Relaxed point defects in Rh2SnSb2 (P63/mmc)

Each is one defect in a periodic cell, named by the atoms that it adds and removes. Nearby atoms may have rearranged, and its site needn't be the most stable one. Unless it was free, the lattice is the bulk crystal's, which may come from another functional.

One interstitial H atom (HRh16Sb16Sn8), relaxed in r2SCAN+rVV10 with the lattice free:
41
Lattice="-4.2724 -7.5158 0 -8.5448 0 0 0 -0.0001 -12.8903" pbc="T T T"
Sb -8.543 -2.575 -12.001
Sb -4.27 -2.465 -11.979
Sb -10.696 -6.273 -11.948
Sb -6.389 -6.273 -11.948
Rh -8.543 -5.039 -11.073
Rh -4.27 -4.908 -11.113
Rh -6.42 -1.261 -11.099
Rh -2.12 -1.261 -11.099
H -4.27 -5.872 -9.67
Sn -6.416 -3.717 -9.67
Sn -2.125 -3.717 -9.67
Sn -8.543 -0.376 -9.67
Sn -4.27 -0.009 -9.67
Rh -8.543 -5.039 -8.268
Rh -4.27 -4.908 -8.228
Rh -6.42 -1.261 -8.242
Rh -2.12 -1.261 -8.242
Sb -10.696 -6.273 -7.393
Sb -6.389 -6.273 -7.393
Sb -4.27 -2.465 -7.362
Sb -8.543 -2.575 -7.34
Sb -8.543 -5.031 -5.498
Sb -4.27 -4.973 -5.491
Sb -6.42 -1.23 -5.486
Sb -2.12 -1.23 -5.486
Rh -10.691 -6.257 -4.631
Rh -6.394 -6.257 -4.631
Rh -8.543 -2.525 -4.625
Rh -4.27 -2.481 -4.628
Sn -8.543 -7.508 -3.225
Sn -6.402 -3.763 -3.225
Sn -2.138 -3.763 -3.225
Sn -8.543 -0.007 -3.225
Rh -10.691 -6.257 -1.819
Rh -6.394 -6.257 -1.819
Rh -8.543 -2.525 -1.825
Rh -4.27 -2.481 -1.823
Sb -8.543 -5.031 -0.953
Sb -4.27 -4.973 -0.96
Sb -6.42 -1.23 -0.964
Sb -2.12 -1.23 -0.964
